Relaxed structures: amorphous Ti38Zr30Nb19Si13 oxide

A learned potential made each cell by melting and quenching, and DFT then relaxed it at 0 K.

A cell of the glass, with its volume free (Nb6O67Si4Ti12Zr10), relaxed in r2SCAN+rVV10:
99
Lattice="10.6067 0 0 0 10.6067 0 0 0 10.6067" pbc="T T T"
O 10.419 1.601 0.141
O 8.25 3.439 0.587
Zr 10.378 3.532 0.68
O 5.949 4.657 0.714
Ti 5.507 8.968 0.866
O 9.921 5.706 0.988
O 4.333 0.091 1.205
O 3.424 3.027 1.152
O 1.446 7.662 1.245
O 6.968 9.88 1.392
O 9.091 8.049 1.567
O 1.357 0.152 1.736
O 6.811 1.671 1.716
Ti 4.823 2.069 1.697
Ti 10.443 9.681 1.722
Ti 7.18 3.701 2.119
O 5.136 7.867 2.219
O 9.235 0.195 2.28
Ti 2.948 10.603 2.427
Nb 9.315 6.496 2.637
O 0.087 3.475 2.679
O 7.882 5.311 2.695
O 5.5 3.269 2.952
Ti 1.682 7.523 3.001
O 3.025 8.996 3.17
O 3.794 1.391 3.308
Zr 7.552 0.376 3.404
O 0.425 6.212 3.393
O 0.328 8.83 3.429
O 8.096 2.751 3.652
O 3.09 6.571 3.837
O 6.193 9.604 3.945
Nb 4.845 8.34 4.082
Si 0.356 3.664 4.234
O 8.861 7.286 4.532
O 1.781 4.356 4.58
O 6.41 1.53 4.92
Zr 4.543 2.417 4.95
O 4.349 4.432 4.851
Si 3.004 5.342 4.905
O 0.464 2.22 5.043
O 5.465 6.999 5.109
O 8.798 10.26 5.051
O 9.751 4.315 5.176
O 7.12 4.988 5.2
Nb 7.569 3.123 5.457
Zr 10.252 8.759 5.457
O 3.916 9.342 5.451
O 1.371 10.332 5.702
O 2.905 1.877 5.924
Si 1.408 1.305 6.027
Ti 8.484 6.145 6.019
O 1.518 7.859 5.986
O 3.221 5.871 6.431
O 8.656 1.98 6.527
O 5.786 3.309 6.534
Zr 5.436 5.533 6.542
O 10.017 6.894 6.796
Nb 2.789 9.105 6.934
Ti 8.485 0.079 7.007
O 7.222 6.967 6.965
O 6.962 9.737 7.091
Zr 10.239 3.46 7.184
O 8.385 4.435 7.236
O 9.955 9.653 7.284
O 1.098 4.736 7.357
Ti 1.201 6.511 7.44
O 0.651 1.646 7.472
O 4.624 1.327 7.855
O 4.454 9.279 7.932
O 5.121 6.829 8.169
O 2.568 7.609 8.228
Nb 6.369 8.376 8.326
O 2.104 10.23 8.33
O 6.098 4.667 8.535
Ti 5.367 2.757 8.559
O 8.767 0.513 8.941
O 7.16 2.426 8.954
O 9.779 3.647 9.133
O 8.061 8.36 9.131
Ti 8.01 4.192 9.197
Zr 0.253 0.434 9.26
O 3.918 3.832 9.285
O 0.588 6.84 9.268
Zr 3.94 0.156 9.399
O 6.009 10.019 9.675
O 2.444 1.602 9.801
O 8.087 5.865 9.754
Nb 5.255 5.724 10.009
Zr 9.462 7.335 10.185
Ti 2.376 7.498 10.163
O 5.262 1.779 10.32
Si 2.772 3.142 10.257
O 5.954 7.501 10.349
Zr 7.27 0.88 10.396
O 1.472 4.047 10.407
O 3.507 8.88 10.429
O 10.497 9.363 10.418
O 3.474 6.137 10.526

A cell of the glass, with its volume free (Nb6O65Si4Ti12Zr9), relaxed in r2SCAN+rVV10:
96
Lattice="10.7784 0 0 0 10.7784 0 0 0 10.7784" pbc="T T T"
O 7.072 5.189 0.087
Ti 9.078 8.099 0.099
O 4.49 3.583 0.194
O 0.512 10.743 0.187
Ti 0.349 5.063 0.365
O 4.62 9.048 0.639
O 4.348 0.775 0.724
O 9.13 2.027 0.86
Zr 2.983 2.333 0.884
O 0.875 3.091 1.148
O 5.215 6.285 1.225
Ti 3.472 7.263 1.208
O 7.61 8.095 1.331
O 10.125 8.721 1.339
O 7.512 0.12 1.351
O 6.793 2.609 1.488
O 2.274 5.854 1.5
Nb 6.203 4.426 1.707
O 2.399 8.817 1.69
O 10.139 5.31 1.91
Ti 3.832 10.213 1.964
O 2.232 0.71 2.057
Zr 0.667 9.944 2.209
O 2.793 3.155 2.728
Nb 7.088 9.278 2.734
O 10.391 0.824 2.774
Zr 8.401 1.405 2.78
O 7.636 4.929 2.807
O 5.443 10.156 2.855
O 4.906 4.454 2.995
Si 9.209 4.752 3.105
Zr 0.851 2.432 3.206
O 3.894 7.16 3.158
O 9.568 3.17 3.362
Zr 3.002 5.11 3.376
O 8.278 10.308 3.671
O 3.218 9.932 3.916
O 0.32 8.994 3.973
O 7.035 1.973 4.259
O 1.117 4.256 4.251
O 6.74 8.164 4.297
O 9.495 5.573 4.491
O 1.892 6.645 4.546
Ti 3.101 8.13 4.502
O 1.425 1.163 4.687
O 4.224 1.685 5.203
Ti 2.853 0.372 5.308
Nb 0.392 5.696 5.332
O 3.606 4.707 5.351
Si 0.296 8.976 5.575
Nb 6.336 1.428 5.841
O 4.299 8.127 5.805
Ti 6.127 8.505 5.946
O 1.904 9.139 5.942
O 5.891 10.397 5.896
O 0.006 7.478 6.202
O 10.173 10.063 6.318
Nb 3.771 3.26 6.388
O 7.888 1.216 6.824
O 2.216 2.204 6.856
O 5.595 2.948 6.949
O 0.467 5.046 7.029
O 6.53 6.995 6.97
O 3.21 10.697 7.106
O 7.758 9.057 7.339
O 2.568 6.939 7.61
Ti 2.883 8.9 7.801
Zr 8.99 10.645 7.798
O 9.054 6.693 7.968
Si 7.695 7.524 7.961
O 3.451 4.027 8.136
Ti 2.433 1.193 8.373
Zr 0.22 6.638 8.363
O 4.572 8.87 8.398
O 0.443 0.505 8.5
O 1.069 8.559 8.72
Ti 3.232 5.821 8.842
O 4.247 1.542 8.937
O 5.23 5.32 9.025
Ti 5.064 3.367 9.215
O 8.957 1.347 9.307
O 2.539 10.207 9.397
O 9.69 9.383 9.506
Si 0.629 9.963 9.528
O 6.711 0.014 9.609
O 6.694 2.781 9.563
O 1.587 5.531 9.624
O 7.264 7.654 9.55
Zr 4.791 10.316 9.811
O 1.94 2.221 9.867
O 10.294 4.03 9.966
O 3.755 7 10.155
Zr 10.651 2.062 10.28
Ti 5.962 6.455 10.309
O 10.226 6.694 10.385
Nb 7.522 1.446 10.642

A cell of the glass, with its volume free (Nb6O67Si4Ti12Zr10), relaxed in r2SCAN+rVV10:
99
Lattice="10.7091 0 0 0 10.7091 0 0 0 10.7091" pbc="T T T"
O 1.284 0.214 0.073
Zr 2.904 9.158 0.139
Zr 5.554 6.834 0.294
O 9.46 4.398 0.49
O 1.697 5.092 0.529
O 0.815 8.441 0.518
O 7.916 9.664 0.617
O 0.111 2.257 1.024
O 3.591 7.42 0.983
O 3.995 10.588 0.95
O 8.133 2.067 1.16
O 7.947 6.285 1.239
Si 0.857 0.941 1.505
Zr 4.303 1.743 1.557
O 0.141 6.511 1.854
O 5.905 8.137 1.868
O 6.123 0.793 2.086
O 5.14 5.832 2.242
O 3.118 3.601 2.294
Ti 1.721 4.877 2.325
O 0.005 10.526 2.283
O 2.222 1.139 2.372
Nb 9.131 5.406 2.371
Nb 0.11 8.622 2.367
O 2.391 9.1 2.434
Zr 7.052 9.677 2.448
O 5.633 3.188 2.52
O 9.002 8.577 2.8
Nb 7.318 2.201 2.888
Zr 4.074 7.634 2.941
O 8.249 3.87 2.991
Ti 4.49 4.472 3.183
O 0.278 4.213 3.253
O 2.805 5.928 3.406
O 8.235 0.58 3.526
O 4.923 9.557 3.607
Nb 3.08 10.531 3.766
O 4.202 1.319 3.997
O 9.15 6.187 4.021
O 0.498 8.154 4.133
O 7.223 9.123 4.634
O 3.235 8.602 4.844
O 6.936 2.216 4.851
O 5.109 6.799 4.929
O 4.668 3.998 5.043
Zr 9.009 7.973 5.019
O 2.052 0.15 5.238
Ti 0.086 4.202 5.187
Ti 7.791 0.429 5.408
Zr 5.358 8.788 5.548
O 0.918 5.675 5.657
O 9.42 9.98 5.742
Ti 5.192 1.993 5.845
Zr 1.619 7.539 5.773
O 5.992 0.216 5.937
O 9.161 4.019 5.861
Ti 4.585 5.448 6.223
O 1.04 3.12 6.327
O 7.886 7.107 6.351
O 10.41 7.837 6.569
O 3.716 1.482 6.747
O 8.437 1.288 6.864
O 3.275 6.719 6.861
O 1.642 9.075 7.106
Ti 2.706 10.653 7.069
Ti 10.433 9.589 7.246
O 6.059 2.877 7.34
O 4.293 9.596 7.257
Zr 8.223 3.172 7.403
O 5.902 5.626 7.432
O 6.128 8.157 7.491
O 3.688 4.359 7.684
Si 7.148 6.723 7.745
O 0.834 0.517 7.948
Ti 1.005 3.472 8.11
O 8.199 5.38 8.112
Ti 2.947 5.942 8.546
Si 5.378 9.248 8.481
O 10.032 3.211 8.615
O 9.331 9.227 8.606
O 1.236 5.232 8.712
O 6.456 10.365 8.897
O 2.961 10.603 9.061
Zr 5.287 3.818 9.151
Si 1.663 0.843 9.328
O 1.913 2.423 9.335
O 7.106 7.057 9.43
O 2.13 7.461 9.416
O 7.693 3.349 9.474
O 9.192 0.935 9.702
Ti 8.158 10.186 9.654
O 4.254 5.644 9.766
O 4.711 8.511 9.751
O 9.769 6.59 9.854
Nb 8.174 5.289 10.051
O 4.618 2.569 10.467
Nb 0.744 6.578 10.489
Ti 9.298 2.496 10.625
O 6.344 4.932 10.616

A cell of the glass, with its volume free (Nb6O67Si5Ti12Zr9), relaxed in r2SCAN+rVV10:
99
Lattice="10.7176 0 0 0 10.7176 0 0 0 10.7176" pbc="T T T"
O 8.931 4.749 0.015
O 6.658 3.055 0.098
Ti 4.779 3.219 0.225
Zr 2.047 5.908 0.188
O 0.439 3.139 0.75
O 7.587 0.5 0.847
Ti 9.318 0.288 0.863
Ti 8.476 6.52 0.922
O 2.76 7.61 1.203
O 3.448 4.583 1.268
O 7.127 7.922 1.393
Ti 1.61 9.53 1.541
O 0.856 5.851 1.701
Zr 4.535 8.237 1.806
Zr 7.331 2.312 1.997
O 5.138 2.417 1.984
O 9.358 1.691 2.104
O 9.142 9.545 2.232
O 0.664 0.223 2.274
O 7.792 4.239 2.341
O 4.975 6.378 2.398
O 3.171 9.837 2.497
O 9.272 6.449 2.61
O 0.723 8.284 2.649
Zr 0.64 2.482 2.659
Si 3.895 5.243 2.738
O 5.726 9.697 2.842
O 2.627 2.316 2.967
Nb 7.421 8.95 3.093
Si 4.181 2.556 3.329
Ti 0.465 6.68 3.307
O 10.648 4.076 3.581
O 4.458 4.1 3.745
O 2.657 5.868 3.659
Ti 9.914 10.51 3.732
O 7.211 2.099 3.967
Zr 8.784 4.779 3.973
O 8.038 10.465 4.24
O 4.065 8.14 4.313
O 10.582 1.432 4.409
O 4.7 1.487 4.416
O 7.189 7.661 4.357
Zr 4.004 10.226 4.397
O 9.866 6.385 5.005
O 10.343 9.406 4.969
O 1.411 7.489 5.156
O 7.282 5.015 5.34
Nb 3.183 6.843 5.323
Nb 6.729 1.012 5.462
O 2.42 10.341 5.464
O 5.63 10.244 5.661
O 9.17 3.308 5.83
Ti 10.661 2.173 6.096
O 1.613 2.867 6.092
O 4.945 6.374 6.09
Zr 6.936 6.922 6.327
Zr 1.072 9.238 6.378
O 6.425 2.553 6.541
O 2.846 5.326 6.649
Si 10.035 6.403 6.652
Ti 7.666 3.863 6.82
O 7.898 8.593 6.816
O 0.161 0.52 6.905
O 7.928 0.508 6.921
O 0.331 5.207 6.987
O 2.919 8.067 7.17
O 8.584 6.001 7.261
O 10.558 7.735 7.444
Nb 1.676 4.042 7.6
Si 8.05 9.856 7.782
O 6.43 4.899 7.868
Zr 4.467 5.477 8.028
O 0.093 2.713 8.132
O 5.779 7.378 8.203
O 1.302 9.608 8.445
O 8.39 3.544 8.634
O 3.242 3.841 8.593
O 9.497 9.917 8.558
O 3.9 10.243 8.572
Ti 0.245 0.639 8.783
Nb 3.043 8.526 9.012
O 7.082 9.604 9.081
O 1.886 1.3 9.239
O 3.467 6.604 9.366
Ti 10.521 8.479 9.389
O 0.88 4.754 9.485
Si 3.23 0.514 9.688
Ti 7.139 4.523 9.676
Ti 6.397 8.058 9.73
O 1.375 7.627 9.836
Nb 10.161 3.504 9.921
O 5.179 4.666 9.917
O 9.78 1.5 10.046
O 7.099 6.316 10.247
O 4.212 1.654 10.262
O 9.449 7.484 10.494
O 4.816 8.493 10.486
O 0.05 9.86 10.702
O 2.704 10.015 10.675

A cell of the glass, with its volume free (Nb6O67Si4Ti12Zr10), relaxed in r2SCAN+rVV10:
99
Lattice="10.6158 0 0 0 10.6158 0 0 0 10.6158" pbc="T T T"
O 6.066 6.538 0.133
O 0.974 7.305 0.105
O 7.728 0.22 0.362
O 2.914 1.751 0.408
Ti 1.27 0.737 0.481
Si 8.719 1.495 0.547
O 9.39 5.073 0.538
O 8.729 8.408 0.478
Ti 4.558 0.928 0.577
O 10.165 1.011 1.183
O 1.257 4.28 1.225
Zr 2.444 8.407 1.273
Si 7.918 9.517 1.33
O 3.905 3.849 1.541
O 3.977 10.102 1.523
O 4.126 6.881 1.563
O 6.465 8.927 1.756
O 8.323 2.343 1.907
O 6.421 4.316 1.887
O 7.801 6.447 1.866
O 5.53 1.602 2.053
Ti 2.595 5.103 2.12
O 1.353 10.035 2.186
Zr 8.528 4.484 2.332
Nb 5.93 6.289 2.281
O 1.65 6.879 2.486
O 8.565 10.177 2.692
Nb 5.324 3.16 3.078
Zr 5.133 9.44 3.189
O 10.186 5.119 3.362
Nb 9.307 1.168 3.517
O 3.191 8.804 3.454
O 4.761 5.151 3.612
O 0.528 1.784 3.805
O 1.985 4.699 3.785
O 5.594 7.486 3.753
Ti 0.586 6.517 3.923
O 9.027 3.182 4.024
O 7.309 5.397 3.997
Nb 1.676 9.847 4.046
O 9.598 7.474 4.104
O 3.754 2.577 4.168
O 6.408 2.811 4.535
O 5.618 0.037 4.633
O 10.423 10.157 4.584
Zr 0.446 3.638 4.682
O 8.302 1.021 5.018
O 1.266 8.174 4.976
O 2.744 0.217 5.198
Ti 5.165 6.176 5.287
Ti 9.801 8.604 5.447
Zr 7.786 4.27 5.515
O 0.756 5.738 5.723
Nb 3.379 1.887 5.836
O 3.534 6.575 5.921
O 6.212 7.423 6.144
Zr 6.614 0.907 6.162
O 1.911 2.975 6.265
O 9.741 3.93 6.267
O 8.354 9.312 6.33
O 5.799 4.789 6.437
O 8.378 5.92 6.69
Ti 1.927 7.053 6.671
O 4.973 2.109 6.79
O 10.475 7.696 6.961
O 5.349 9.761 7.144
O 7.44 2.906 7.18
O 10.374 1.657 7.349
Ti 9.995 5.687 7.257
Si 6.009 8.27 7.467
O 2.115 8.689 7.635
O 2.739 0.93 7.787
O 7.628 0.513 7.902
Si 8.324 9.679 7.949
Ti 1.408 2.14 8.131
Ti 9.154 2.718 8.081
O 1.487 6.232 8.229
Nb 5.943 3.917 8.305
O 4.812 7.671 8.374
O 7.316 8.447 8.47
Zr 3.734 9.676 8.513
O 10.247 4.175 8.593
O 9.71 9.658 8.731
O 4.519 5.046 8.916
Zr 0.515 8.299 8.997
O 2.131 3.59 9.131
O 7.23 4.846 9.099
O 9.741 6.613 9.08
O 4.929 0.048 9.709
O 0.674 1.567 9.67
O 5.115 2.772 9.712
O 8.676 2.355 9.819
Ti 4.373 6.679 10.043
Zr 0.71 5.256 10.117
O 3.491 8.303 10.145
O 1.621 9.795 10.216
Ti 3.568 3.727 10.254
Zr 8.157 6.589 10.411
O 2.89 5.563 10.575

A cell of the glass, with its volume free (Nb6O69Si4Ti13Zr10), relaxed in r2SCAN+rVV10:
102
Lattice="10.7452 0 0 0 10.7452 0 0 0 10.7452" pbc="T T T"
Zr 6.39 7.437 0.139
O 2.787 1.895 0.232
O 9.768 2.818 0.175
O 4.45 7.618 0.647
O 8.521 0.507 0.688
O 10.172 5.515 0.838
O 1.978 6.899 0.785
O 4.57 3.56 0.948
O 5.287 0.162 0.963
Si 8.566 5.339 1
Zr 2.803 8.909 1.026
O 1.396 10.587 0.993
Zr 3.728 5.643 1.126
O 6.942 2.266 1.169
O 10.089 8.23 1.222
Zr 10.19 10.237 1.331
O 7.773 6.688 1.491
Ti 8.8 2.293 1.661
Ti 0.329 6.843 1.755
O 6.52 8.709 1.916
Ti 3.21 2.44 2.046
O 8.075 4.164 1.998
Ti 6.053 3.533 2.282
O 5.487 5.337 2.308
Si 5.477 9.941 2.257
O 2.583 4.199 2.366
O 10.017 1.201 2.588
O 3.962 9.46 2.595
O 1.441 8.429 2.712
O 4.837 2.213 3.04
O 3.563 6.59 3.114
O 9.639 6.57 3.112
O 10.514 3.59 3.184
Zr 8.082 7.937 3.166
O 9.089 9.699 3.207
O 2.053 2.057 3.345
O 6.242 10.658 3.468
O 1.127 5.951 3.617
O 7.84 2.184 3.768
Nb 1.318 3.816 3.934
Nb 2.266 7.587 4.171
O 6.152 3.98 4.285
O 6.607 7.043 4.302
Zr 9.193 0.585 4.421
Zr 5.014 5.796 4.397
Zr 5.823 1.349 4.773
Ti 10.178 6.264 4.84
O 2.304 9.385 5.012
Ti 7.873 3.505 5.146
O 8.489 5.183 5.138
O 8.959 7.71 5.118
O 3.331 4.616 5.286
O 3.864 7.527 5.418
O 0.789 7.508 5.529
O 0.241 4.698 5.6
O 10.619 10.71 5.618
O 7.627 0.314 5.696
O 4.892 10.448 5.725
O 4.259 2.104 5.849
O 1.496 2.607 5.838
O 9.396 2.498 5.936
Ti 7.528 6.898 6.089
Ti 0.795 9.376 6.302
O 6.834 2.572 6.42
Nb 3.749 9.285 6.415
O 5.799 5.903 6.53
Nb 3.174 3.291 6.628
O 7.05 8.524 6.593
Ti 0.057 3.34 6.879
Ti 7.57 1.088 7.398
O 8.723 6.284 7.358
O 2.226 10.036 7.399
O 10.585 8.754 7.683
O 1.605 4.24 7.756
O 4.741 8.473 7.84
O 4.259 4.245 8.054
O 6.142 0.296 8.174
Nb 4.916 6.263 8.235
O 3.071 6.69 8.246
Ti 6.579 9.131 8.227
O 8.408 10.117 8.224
O 9.736 4.032 8.435
O 3.008 1.96 8.481
O 0.198 1.866 8.593
O 6.53 7.218 8.799
Si 9.628 9.239 8.875
O 8.25 1.906 8.972
Ti 1.839 5.554 8.96
Ti 9.247 6.11 9.018
O 0.299 6.37 9.105
Si 9.684 2.633 9.305
O 8.939 7.924 9.557
Zr 1.788 0.475 9.67
O 5.581 2.284 9.661
Nb 3.965 3.053 9.742
O 10.543 10.147 9.884
O 2.997 9.747 9.96
O 5.124 5.668 10.067
O 6.641 9.342 10.112
O 7.997 5.314 10.213
O 2.679 4.613 10.318
Zr 6.711 0.729 10.44
